Relaxed structures from a DFT study of these cases:
- a 2-atom Cu cluster on α-cristobalite SiO2(101) with 2.4 OSiMe3 and 2.4 OH per nm²
- a single Cu adatom on α-cristobalite SiO2(101) with 2.4 OSiMe3 and 2.4 OH per nm²
- a 3-atom Cu cluster on α-cristobalite SiO2(101) with 2.4 OSiMe3 and 2.4 OH per nm²
- a 4-atom Cu cluster on α-cristobalite SiO2(101) with 2.4 OSiMe3 and 2.4 OH per nm²
- a 5-atom Cu cluster on α-cristobalite SiO2(101) with 2.4 OSiMe3 and 2.4 OH per nm²
- a 6-atom Cu cluster on α-cristobalite SiO2(101) with 2.4 OSiMe3 and 2.4 OH per nm²

They can include metastable forms and reference structures, such as a clean host or a free molecule. Learned potentials proposed many of the starting structures, and made any amorphous part.

A slab (C12Cu4H48O64Si36), relaxed in rev-vdW-DF2 with the first 40 atoms held:
164
Lattice="12.8567 0 0 -2.0524 12.6918 0 0 0 30.6" pbc="T T F"
H 7.08 2.814 2
H 3.353 5.987 2
H -0.375 9.16 2
H 8.755 12.333 2
H 1.73 0.184 2.474
H 10.859 3.357 2.474
H 7.132 6.53 2.474
H 3.405 9.703 2.474
O 5.86 1.102 3.332
O 2.133 4.275 3.332
O 11.262 7.448 3.332
O 7.535 10.621 3.332
Si 6.589 2.542 3.355
Si 2.862 5.715 3.355
Si -0.866 8.888 3.355
Si 8.264 12.061 3.355
Si 2.254 0.294 3.843
O 9.266 0.518 3.774
Si 11.383 3.467 3.843
O 5.539 3.691 3.774
Si 7.656 6.64 3.843
O 1.812 6.864 3.774
Si 3.929 9.813 3.843
O 10.942 10.037 3.774
O 0 2.816 3.898
O 9.129 5.989 3.898
O 5.402 9.162 3.898
O 1.675 12.335 3.898
Si 5.232 0.017 4.345
O 2.383 1.84 4.29
Si 1.505 3.19 4.345
O 11.512 5.013 4.29
Si 10.634 6.363 4.345
O 7.785 8.186 4.29
Si 6.907 9.536 4.345
O 4.058 11.358 4.29
O 7.806 2.577 4.414
O 4.078 5.75 4.414
O 0.351 8.923 4.414
O 9.48 12.096 4.414
Si 9.104 1.72 4.849
O 10.419 2.671 4.892
Si 5.378 4.887 4.87
O 6.688 5.847 4.892
Si 1.649 8.062 4.857
O 2.961 9.019 4.894
Si 10.778 11.232 4.872
O -0.764 12.189 4.893
O 5.296 0.653 5.841
O 10.698 7.007 5.837
O 1.551 3.815 5.854
O 6.904 10.126 5.879
O 8.859 1.112 6.326
O 1.408 7.449 6.34
O 5.172 4.283 6.364
O 10.56 10.643 6.373
O 9.438 5.166 7.219
Si 4.774 0.282 7.328
O 0.387 1.947 7.283
Si 10.156 6.623 7.317
O 2.015 11.504 7.259
Si 1.053 3.429 7.352
O 5.709 8.327 7.398
Si 6.422 9.786 7.403
O 11.045 0.542 7.721
Si 9.574 1.221 7.776
O 3.658 1.361 7.797
O 3.552 6.867 7.813
Si 2.074 7.526 7.818
O 9.064 7.724 7.786
O 7.313 3.72 7.869
Si 5.819 4.362 7.859
O -0.067 4.493 7.863
O -0.164 10.085 7.863
Si -1.668 10.71 7.875
O 5.354 10.893 7.943
Si 12.511 0.925 8.322
O 9.748 2.762 8.275
Si 8.835 4.109 8.302
O 2.215 9.074 8.323
Si 1.354 10.447 8.297
O 5.987 0.335 8.403
O 2.275 3.493 8.426
O 5.94 5.898 8.386
O 11.377 6.64 8.387
Si 5.021 7.249 8.411
O -1.536 12.242 8.42
O 7.667 9.83 8.453
O 8.634 0.428 8.819
O 1.133 6.701 8.843
Si 3.544 2.575 8.879
O 4.883 3.501 8.869
Si -0.198 5.764 8.873
Si 8.933 8.907 8.901
O 10.269 9.844 8.889
Si 5.245 12.199 8.911
O 12.428 1.548 9.826
O 8.952 4.68 9.827
O 1.446 11.037 9.844
H 12.051 2.438 9.933
O 4.983 7.75 9.953
H 1.182 11.96 10.027
H 8.416 5.452 10.075
O 3.329 1.926 10.348
H 4.269 8.311 10.343
O -0.386 5.252 10.4
O 8.75 8.242 10.358
O 5.105 11.87 10.491
H 7.695 2.412 10.792
H -0.071 8.32 10.762
H 11.034 8.03 10.95
H 6.244 9.702 11.042
H 6.035 1.882 11.138
H 6.587 6.138 11.13
Cu 2.44 9.828 11.32
H 7.981 12.047 11.296
H 3.701 4.839 11.392
C -0.845 7.911 11.433
H 9.961 1.112 11.49
C 7.066 1.874 11.517
H 0.809 3.371 11.56
Si 7.694 0.13 11.773
Si -0.425 6.14 11.83
H 2.001 6.529 11.796
Si 7.983 8.09 11.846
C 9.571 0.162 11.883
Si 3.104 2.47 11.93
H 5.118 3.918 11.922
C 7.236 6.379 11.985
C 6.694 9.412 11.998
H 0.767 1.683 12.107
C 4.047 4.078 12.109
H 7.979 5.58 12.128
C 1.274 2.649 12.244
H -0.829 8.527 12.345
H 7.094 2.447 12.459
H 10.244 5.182 12.505
H 7.141 10.297 12.466
C 1.292 6.193 12.598
H 5.886 9.043 12.663
H 3.443 0.144 12.766
Cu 2.706 8.015 12.835
H 9.915 0.063 12.925
C 11.252 5.219 12.945
H 6.584 6.374 12.875
H 1.661 5.25 13.015
C 3.765 1.152 13.076
H 4.86 1.161 13.128
H 11.599 4.181 13.071
H 3.943 4.504 13.12
H 9.714 9.331 13.135
H 3.785 11.843 13.06
C 9.198 8.365 13.241
Cu 3.857 9.919 13.244
H 1.1 2.982 13.28
H 9.953 7.577 13.34
C 4.859 12.046 13.301
H 1.242 6.921 13.449
H 5.403 11.122 13.604
H 11.183 5.675 13.943
H 3.382 1.318 14.095
H 6.921 0.009 14.185
H 8.62 8.396 14.18
Cu 4.04 8.153 14.825

A slab (C12Cu5H48O64Si36, net moment 1 μB), relaxed in r2SCAN+rVV10 with the first 40 atoms held:
165
Lattice="12.8567 0 0 -2.0524 12.6918 0 0 0 30.6" pbc="T T F"
H 7.08 2.814 2
H 3.353 5.987 2
H -0.375 9.16 2
H 8.755 12.333 2
H 1.73 0.184 2.474
H 10.859 3.357 2.474
H 7.132 6.53 2.474
H 3.405 9.703 2.474
O 5.86 1.102 3.332
O 2.133 4.275 3.332
O 11.262 7.448 3.332
O 7.535 10.621 3.332
Si 6.589 2.542 3.355
Si 2.862 5.715 3.355
Si -0.866 8.888 3.355
Si 8.264 12.061 3.355
Si 2.254 0.294 3.843
O 9.266 0.518 3.774
Si 11.383 3.467 3.843
O 5.539 3.691 3.774
Si 7.656 6.64 3.843
O 1.812 6.864 3.774
Si 3.929 9.813 3.843
O 10.942 10.037 3.774
O 0 2.816 3.898
O 9.129 5.989 3.898
O 5.402 9.162 3.898
O 1.675 12.335 3.898
Si 5.232 0.017 4.345
O 2.383 1.84 4.29
Si 1.505 3.19 4.345
O 11.512 5.013 4.29
Si 10.634 6.363 4.345
O 7.785 8.186 4.29
Si 6.907 9.536 4.345
O 4.058 11.358 4.29
O 7.806 2.577 4.414
O 4.078 5.75 4.414
O 0.351 8.923 4.414
O 9.48 12.096 4.414
Si 9.104 1.721 4.841
Si 5.376 4.893 4.846
Si 1.649 8.07 4.835
O 10.412 2.67 4.868
O 6.683 5.844 4.867
O 2.958 9.016 4.866
Si 10.778 11.233 4.852
O -0.777 12.194 4.868
O 5.27 0.615 5.847
O 1.485 3.808 5.849
O 10.695 6.994 5.83
O 6.965 10.169 5.834
O 8.896 1.132 6.327
O 5.169 4.303 6.332
O 1.42 7.482 6.313
O 10.596 10.618 6.337
O 9.62 5.078 7.241
O 5.846 8.259 7.209
Si 4.813 0.221 7.35
Si 10.251 6.566 7.319
Si 6.491 9.736 7.315
O 2.074 11.452 7.304
O 0.471 1.939 7.373
Si 1.109 3.428 7.374
O 3.63 6.93 7.645
O 11.079 0.61 7.732
O 7.372 3.788 7.701
Si 9.569 1.183 7.79
Si 5.869 4.364 7.788
Si 2.144 7.547 7.751
O 9.122 7.594 7.845
O -0.122 10.066 7.842
Si -1.625 10.65 7.826
O 3.744 1.311 7.868
O 5.381 10.771 7.861
O 0.005 4.423 8.018
Si 5.097 7.257 8.238
O 6.088 0.257 8.344
Si 12.56 0.875 8.302
O 2.423 3.518 8.299
Si 8.854 4.091 8.273
O 5.941 5.884 8.348
O 11.511 6.633 8.323
O 2.241 9.056 8.326
O 7.73 9.763 8.348
O 9.655 2.691 8.372
Si 1.375 10.432 8.354
O -1.544 12.18 8.355
O 1.277 6.635 8.745
O 8.694 0.258 8.768
Si 3.641 2.597 8.839
O 5.008 3.46 8.802
Si 8.971 8.857 8.848
O 10.307 9.768 8.808
Si 5.29 12.057 8.841
Si -0.089 5.787 8.892
O 5.033 7.877 9.734
O 8.839 4.711 9.77
O 1.431 11.071 9.834
O 12.53 1.369 9.877
H 8.443 5.577 9.901
H 4.627 8.74 9.864
H 12.142 2.22 10.111
H 0.124 8.585 10.216
O 3.361 2.137 10.345
O 8.708 8.28 10.318
H 0.641 11.268 10.369
O 5.123 11.56 10.359
O -0.26 5.507 10.471
H 7.581 1.963 10.837
H 11.345 8.327 10.803
H 5.88 1.531 11.029
H 2.497 6.848 11.12
C -0.461 8.284 11.087
Cu 0.345 0.039 11.388
H 4.21 4.954 11.417
C 6.865 1.463 11.496
H 1.125 3.88 11.492
H 7.747 12.682 11.466
H 6.341 9.674 11.56
Si 0.089 6.612 11.691
H 5.493 3.815 11.82
Si 5.315 12.388 11.801
Si 3.278 2.715 11.893
Si 8.281 8.175 11.91
H -0.265 9.04 11.866
H 7.443 5.866 12.012
C 1.915 6.732 12.036
H 5.826 8.063 12.047
C 4.48 4.125 12.078
H 9.207 5.851 12.063
C 6.576 8.835 12.216
H 3.766 0.362 12.298
H 0.899 2.331 12.335
C 1.535 3.223 12.26
H 9.521 10.202 12.341
C 7.11 12.382 12.303
H 6.844 2.026 12.433
C 8.321 6.385 12.407
H 2.306 5.878 12.587
H 2.082 7.625 12.647
H 3.213 11.399 12.646
Cu -1.558 10.71 12.656
H 7.46 11.414 12.66
H 10.504 8.736 12.876
C 9.515 9.213 12.865
Cu 0.123 12.225 12.866
C 3.704 1.245 12.979
C 4.229 11.515 13.031
H 9.333 0.41 13.109
H 4.487 4.509 13.101
H 10.966 6.098 13.113
H 1.476 3.738 13.223
C -0.807 6.073 13.225
H 4.611 10.514 13.237
H 6.493 9.176 13.251
H 4.667 1.272 13.488
H -0.527 5.055 13.505
H 8.277 6.297 13.497
Cu 0.046 0.019 13.811
H 2.943 1.114 13.776
H 9.204 9.376 13.897
H 4.172 12.049 13.982
H -0.542 6.734 14.056
Cu -0.589 11.087 14.826

A slab (C12Cu5H48O64Si36, net moment 1 μB), relaxed in r2SCAN+rVV10 with the first 40 atoms held:
165
Lattice="12.8567 0 0 -2.0524 12.6918 0 0 0 30.6" pbc="T T F"
H 7.08 2.814 2
H 3.353 5.987 2
H -0.375 9.16 2
H 8.755 12.333 2
H 1.73 0.184 2.474
H 10.859 3.357 2.474
H 7.132 6.53 2.474
H 3.405 9.703 2.474
O 5.86 1.102 3.332
O 2.133 4.275 3.332
O 11.262 7.448 3.332
O 7.535 10.621 3.332
Si 6.589 2.542 3.355
Si 2.862 5.715 3.355
Si -0.866 8.888 3.355
Si 8.264 12.061 3.355
Si 2.254 0.294 3.843
O 9.266 0.518 3.774
Si 11.383 3.467 3.843
O 5.539 3.691 3.774
Si 7.656 6.64 3.843
O 1.812 6.864 3.774
Si 3.929 9.813 3.843
O 10.942 10.037 3.774
O 0 2.816 3.898
O 9.129 5.989 3.898
O 5.402 9.162 3.898
O 1.675 12.335 3.898
Si 5.232 0.017 4.345
O 2.383 1.84 4.29
Si 1.505 3.19 4.345
O 11.512 5.013 4.29
Si 10.634 6.363 4.345
O 7.785 8.186 4.29
Si 6.907 9.536 4.345
O 4.058 11.358 4.29
O 7.806 2.577 4.414
O 4.078 5.75 4.414
O 0.351 8.923 4.414
O 9.48 12.096 4.414
Si 9.104 1.723 4.833
Si 5.378 4.893 4.845
Si 1.648 8.067 4.843
O 10.411 2.671 4.867
O 6.682 5.847 4.866
O 2.957 9.015 4.867
Si 10.778 11.235 4.855
O -0.774 12.191 4.866
O 5.271 0.639 5.834
O 1.533 3.806 5.847
O 10.678 6.997 5.834
O 6.917 10.157 5.845
O 8.881 1.116 6.305
O 5.197 4.29 6.332
O 1.431 7.48 6.328
O 10.591 10.636 6.345
O 9.663 5.048 7.226
O 2.179 11.375 7.244
Si 4.872 0.165 7.323
O 0.54 1.864 7.289
Si 10.286 6.538 7.333
O 5.917 8.206 7.268
Si 6.532 9.699 7.347
Si 1.156 3.355 7.353
O 11.133 0.57 7.593
O 3.655 6.931 7.642
Si 9.634 1.141 7.728
O 7.414 3.778 7.725
Si 5.894 4.311 7.789
Si 2.154 7.506 7.771
O -0.081 10.097 7.752
Si -1.595 10.655 7.82
O 3.754 1.162 7.927
O 0.056 4.35 7.995
O 9.176 7.534 7.951
O 5.425 10.684 8.001
O 6.173 0.235 8.271
Si 12.575 0.868 8.268
O 9.719 2.647 8.318
O 2.464 3.414 8.301
Si 8.917 4.049 8.26
O 11.585 6.582 8.289
Si 5.118 7.214 8.269
O 7.829 9.759 8.296
Si 1.413 10.403 8.296
O 5.916 5.814 8.399
O 2.222 9.005 8.384
O -1.532 12.166 8.405
O 8.79 0.202 8.719
Si 3.676 2.491 8.842
O 5.05 3.336 8.755
O 1.324 6.561 8.771
O 10.393 9.724 8.809
Si -0.045 5.707 8.877
Si 9.03 8.853 8.886
Si 5.357 12.063 8.853
O 12.438 1.48 9.764
O 8.974 4.637 9.768
O 5.042 7.824 9.77
O 1.427 11.04 9.789
H 12.02 2.342 9.859
H 4.636 8.688 9.891
H 1.039 11.912 9.913
H 8.409 5.38 10.003
O 3.422 2.03 10.367
H 7.722 2.188 10.41
O -0.265 5.339 10.425
O 8.719 8.417 10.392
O 5.154 11.779 10.421
H 3.353 5.14 10.699
H -0.059 8.378 10.657
H 6.031 1.91 10.83
H 6.737 6.128 10.947
H 11.069 8.081 10.857
C 7.055 1.837 11.201
H 4.923 4.49 11.194
H 6.332 9.925 11.249
H 9.923 0.453 11.288
C -0.819 7.99 11.344
H 0.762 3.436 11.468
C 3.874 4.59 11.488
Si 7.514 0.104 11.714
Si 3.156 2.897 11.763
Si -0.386 6.247 11.824
C 7.337 6.35 11.836
Si 7.948 8.109 11.83
H 7.168 2.54 12.037
H 8.114 5.595 11.967
C 9.328 0.107 12.137
H 0.991 1.792 12.063
H 2.017 6.787 12.096
C 6.494 9.246 12.086
C 1.346 2.821 12.154
H -0.822 8.645 12.218
H 5.579 8.666 12.228
H 10.257 5.271 12.336
H 3.851 5.199 12.397
H 7.654 11.821 12.438
H 6.655 6.239 12.691
C 1.24 6.353 12.729
H 3.379 12.056 12.796
C 11.215 5.338 12.854
H 9.508 0.801 12.965
H 5.158 2.092 13.036
H 11.568 4.316 13.021
H 6.646 9.852 12.981
H 1.598 5.398 13.11
C 4.42 12.151 13.112
C 4.064 2.074 13.179
H 1.146 3.161 13.174
H 10.008 7.727 13.189
C 9.157 8.405 13.21
H 9.535 9.431 13.184
H 3.801 1.026 13.34
H 4.76 11.16 13.419
H 1.105 7.023 13.584
H 11.05 5.796 13.832
H 6.508 0.116 13.984
H 3.764 2.599 14.111
H 8.638 8.26 14.165
Cu 5.489 3.595 14.354
Cu 7.81 3.409 14.509
Cu 4.498 5.702 14.91
Cu 6.799 5.388 15.042
Cu 5.926 7.485 15.332

A slab (C12Cu5H48O64Si36, net moment 1 μB), relaxed in r2SCAN+rVV10 with the first 40 atoms held:
165
Lattice="12.8567 0 0 -2.0524 12.6918 0 0 0 30.6" pbc="T T F"
H 7.08 2.814 2
H 3.353 5.987 2
H -0.375 9.16 2
H 8.755 12.333 2
H 1.73 0.184 2.474
H 10.859 3.357 2.474
H 7.132 6.53 2.474
H 3.405 9.703 2.474
O 5.86 1.102 3.332
O 2.133 4.275 3.332
O 11.262 7.448 3.332
O 7.535 10.621 3.332
Si 6.589 2.542 3.355
Si 2.862 5.715 3.355
Si -0.866 8.888 3.355
Si 8.264 12.061 3.355
Si 2.254 0.294 3.843
O 9.266 0.518 3.774
Si 11.383 3.467 3.843
O 5.539 3.691 3.774
Si 7.656 6.64 3.843
O 1.812 6.864 3.774
Si 3.929 9.813 3.843
O 10.942 10.037 3.774
O 0 2.816 3.898
O 9.129 5.989 3.898
O 5.402 9.162 3.898
O 1.675 12.335 3.898
Si 5.232 0.017 4.345
O 2.383 1.84 4.29
Si 1.505 3.19 4.345
O 11.512 5.013 4.29
Si 10.634 6.363 4.345
O 7.785 8.186 4.29
Si 6.907 9.536 4.345
O 4.058 11.358 4.29
O 7.806 2.577 4.414
O 4.078 5.75 4.414
O 0.351 8.923 4.414
O 9.48 12.096 4.414
Si 9.104 1.723 4.832
Si 5.378 4.893 4.845
Si 1.648 8.068 4.842
O 10.411 2.671 4.866
O 6.682 5.847 4.865
O 2.957 9.015 4.865
Si 10.778 11.235 4.855
O -0.774 12.191 4.865
O 5.269 0.637 5.835
O 1.534 3.805 5.846
O 10.678 6.995 5.835
O 6.916 10.155 5.845
O 8.881 1.117 6.303
O 5.199 4.292 6.33
O 1.432 7.482 6.328
O 10.592 10.638 6.344
O 9.655 5.048 7.221
O 2.175 11.37 7.239
Si 4.87 0.159 7.322
O 0.532 1.863 7.281
Si 10.284 6.535 7.333
O 5.914 8.203 7.268
Si 6.531 9.695 7.347
Si 1.154 3.351 7.351
O 11.128 0.57 7.598
O 3.65 6.934 7.646
Si 9.629 1.142 7.728
O 7.409 3.78 7.733
Si 5.889 4.311 7.791
Si 2.149 7.507 7.772
O -0.085 10.1 7.756
Si -1.598 10.658 7.821
O 3.752 1.154 7.929
O 0.054 4.345 7.994
O 9.177 7.532 7.953
O 5.426 10.681 8.003
O 6.168 0.226 8.272
Si 12.571 0.869 8.266
O 9.714 2.647 8.318
O 2.458 3.403 8.302
Si 8.914 4.05 8.259
O 11.58 6.572 8.291
Si 5.113 7.214 8.27
O 7.828 9.754 8.296
Si 1.41 10.403 8.296
O 5.907 5.813 8.402
O 2.214 9.004 8.387
O -1.537 12.168 8.406
O 8.783 0.203 8.716
O 5.043 3.332 8.749
Si 3.673 2.483 8.841
O 1.318 6.558 8.768
O 10.39 9.724 8.807
Si -0.047 5.701 8.877
Si 9.03 8.852 8.887
Si 5.355 12.059 8.854
O 12.442 1.491 9.759
O 8.98 4.641 9.765
O 5.042 7.826 9.77
O 1.431 11.046 9.786
H 12.023 2.352 9.851
H 4.638 8.691 9.89
H 1.051 11.921 9.908
H 8.426 5.391 9.998
O 3.424 2.026 10.368
H 7.717 2.182 10.391
O -0.263 5.331 10.424
O 8.72 8.418 10.393
O 5.154 11.777 10.422
H -0.079 8.361 10.648
H 3.315 5.139 10.682
H 6.029 1.91 10.825
H 6.737 6.13 10.917
H 11.051 8.064 10.867
C 7.054 1.838 11.19
H 4.897 4.506 11.161
H 6.334 9.925 11.25
H 9.923 0.466 11.288
C -0.832 7.976 11.344
H 0.75 3.417 11.47
C 3.852 4.598 11.468
Si 7.514 0.108 11.71
Si 3.151 2.901 11.758
Si -0.393 6.235 11.824
C 7.324 6.347 11.815
Si 7.944 8.103 11.827
H 7.175 2.547 12.021
H 8.096 5.588 11.954
C 9.328 0.115 12.135
H 0.997 1.78 12.073
H 2.003 6.796 12.113
C 6.496 9.247 12.087
C 1.343 2.812 12.156
H -0.826 8.636 12.215
H 5.579 8.671 12.234
H 10.248 5.261 12.331
H 3.835 5.212 12.374
H 7.657 11.83 12.434
H 6.63 6.237 12.661
C 1.228 6.347 12.738
C 11.208 5.32 12.848
H 3.379 12.067 12.802
H 9.504 0.807 12.966
H 5.164 2.114 13.036
H 11.557 4.295 13.004
H 6.654 9.853 12.982
H 1.596 5.392 13.11
C 4.421 12.165 13.114
C 4.068 2.101 13.183
H 1.146 3.156 13.175
H 9.999 7.7 13.187
C 9.149 8.379 13.214
H 9.528 9.404 13.204
H 3.804 1.057 13.367
H 4.762 11.178 13.432
H 1.082 7.005 13.6
H 11.046 5.769 13.83
H 6.512 0.141 13.979
H 3.768 2.648 14.105
H 8.626 8.221 14.164
Cu 5.472 3.585 14.328
Cu 7.8 3.412 14.453
Cu 4.479 5.684 14.9
Cu 6.783 5.381 15.005
Cu 5.902 7.476 15.294

A slab (C12Cu5H48O64Si36, net moment 1 μB), relaxed in r2SCAN+rVV10 with the first 40 atoms held:
165
Lattice="12.8567 0 0 -2.0524 12.6918 0 0 0 30.6" pbc="T T F"
H 7.08 2.814 2
H 3.353 5.987 2
H -0.375 9.16 2
H 8.755 12.333 2
H 1.73 0.184 2.474
H 10.859 3.357 2.474
H 7.132 6.53 2.474
H 3.405 9.703 2.474
O 5.86 1.102 3.332
O 2.133 4.275 3.332
O 11.262 7.448 3.332
O 7.535 10.621 3.332
Si 6.589 2.542 3.355
Si 2.862 5.715 3.355
Si -0.866 8.888 3.355
Si 8.264 12.061 3.355
Si 2.254 0.294 3.843
O 9.266 0.518 3.774
Si 11.383 3.467 3.843
O 5.539 3.691 3.774
Si 7.656 6.64 3.843
O 1.812 6.864 3.774
Si 3.929 9.813 3.843
O 10.942 10.037 3.774
O 0 2.816 3.898
O 9.129 5.989 3.898
O 5.402 9.162 3.898
O 1.675 12.335 3.898
Si 5.232 0.017 4.345
O 2.383 1.84 4.29
Si 1.505 3.19 4.345
O 11.512 5.013 4.29
Si 10.634 6.363 4.345
O 7.785 8.186 4.29
Si 6.907 9.536 4.345
O 4.058 11.358 4.29
O 7.806 2.577 4.414
O 4.078 5.75 4.414
O 0.351 8.923 4.414
O 9.48 12.096 4.414
Si 9.104 1.716 4.841
Si 5.378 4.893 4.848
Si 1.648 8.072 4.833
Si 10.777 11.235 4.849
O 10.404 2.676 4.868
O 6.682 5.846 4.865
O 2.958 9.015 4.865
O -0.775 12.19 4.864
O 5.277 0.648 5.832
O 1.49 3.82 5.848
O 10.659 6.981 5.837
O 6.972 10.165 5.832
O 8.908 1.08 6.309
O 5.204 4.305 6.343
O 1.411 7.498 6.315
O 10.583 10.614 6.325
O 2.045 11.462 7.207
Si 4.788 0.228 7.311
O 0.361 1.971 7.279
O 5.879 8.271 7.253
Si 6.501 9.761 7.318
Si 1.043 3.431 7.36
O 9.536 5.176 7.365
Si 10.228 6.641 7.351
O 3.629 6.969 7.621
Si 2.139 7.569 7.749
O 11.063 0.525 7.79
Si 9.577 1.144 7.776
Si 5.831 4.373 7.831
O -0.126 10.067 7.793
Si -1.609 10.71 7.798
O 5.367 10.799 7.813
O 3.701 1.288 7.852
O 7.342 3.801 7.852
O 9.151 7.72 7.872
O -0.011 4.487 7.996
O 9.689 2.687 8.248
O 6.035 0.251 8.335
Si 12.555 0.904 8.306
O 2.337 3.46 8.33
Si 8.864 4.061 8.309
O 11.513 6.697 8.318
Si 5.081 7.282 8.254
O 2.237 9.082 8.324
Si 1.37 10.448 8.279
O -1.454 12.25 8.255
O 5.888 5.89 8.393
O 7.724 9.852 8.362
O 8.636 0.299 8.774
Si 3.579 2.565 8.836
O 4.927 3.459 8.799
O 1.281 6.666 8.756
O 10.31 9.903 8.833
Si 5.256 12.067 8.809
Si -0.099 5.834 8.891
Si 8.985 8.979 8.881
O 4.968 7.904 9.745
O -0.239 1.485 9.8
O 1.421 11.093 9.77
O 8.985 4.481 9.898
H 4.609 8.79 9.855
H 0.965 11.93 9.909
H 8.575 5.287 10.232
H 0.043 8.687 10.223
H 11.839 1.756 10.341
O 3.348 2.041 10.34
O 5.062 11.522 10.311
O 8.725 8.445 10.363
O -0.298 5.605 10.476
H 5.726 1.526 10.942
H 7.467 1.858 10.916
H 11.289 8.414 10.87
H 2.473 6.904 11.12
C -0.506 8.386 11.117
H 1.062 3.931 11.242
Cu 10.079 3.305 11.304
H 4.098 4.914 11.315
C 6.658 1.391 11.491
H 6.271 9.705 11.559
H 0.842 2.217 11.74
Si 0.052 6.71 11.695
H 7.434 12.501 11.684
Si 5.014 12.297 11.781
Si 3.144 2.687 11.858
H 5.334 3.808 11.914
H 7.491 5.944 11.851
Si 8.268 8.286 11.946
H -0.315 9.147 11.879
C 1.345 3.181 11.979
C 1.884 6.77 12.029
H 5.813 8.058 11.971
C 4.3 4.132 12.051
H 9.262 5.982 12.054
C 6.517 8.858 12.2
C 8.323 6.466 12.337
H 2.82 11.348 12.329
H 6.598 1.934 12.437
Cu 10.304 1.263 12.531
Cu 12.074 2.688 12.529
H 2.238 5.874 12.538
C 6.733 12.298 12.533
H 2.091 7.621 12.685
H 9.496 10.315 12.669
C 3.799 11.35 12.813
H 2.825 0.471 12.878
H 4.125 10.312 12.906
H 1.138 3.521 13.006
H 4.216 4.58 13.044
H 10.433 8.866 13.03
C 9.425 9.278 13.013
H 7.061 11.385 13.023
C 3.426 1.353 13.113
H 4.469 1.048 13.178
H 10.965 6.2 13.188
H 6.37 9.157 13.241
H 8.793 0.411 13.305
C -0.805 6.195 13.261
H 8.204 6.285 13.409
H -0.514 5.189 13.581
Cu 10.127 3.289 13.725
H 3.687 11.761 13.818
H 9.057 9.298 14.042
H 3.114 1.701 14.101
H -0.522 6.885 14.063
Cu 11.535 1.585 14.572
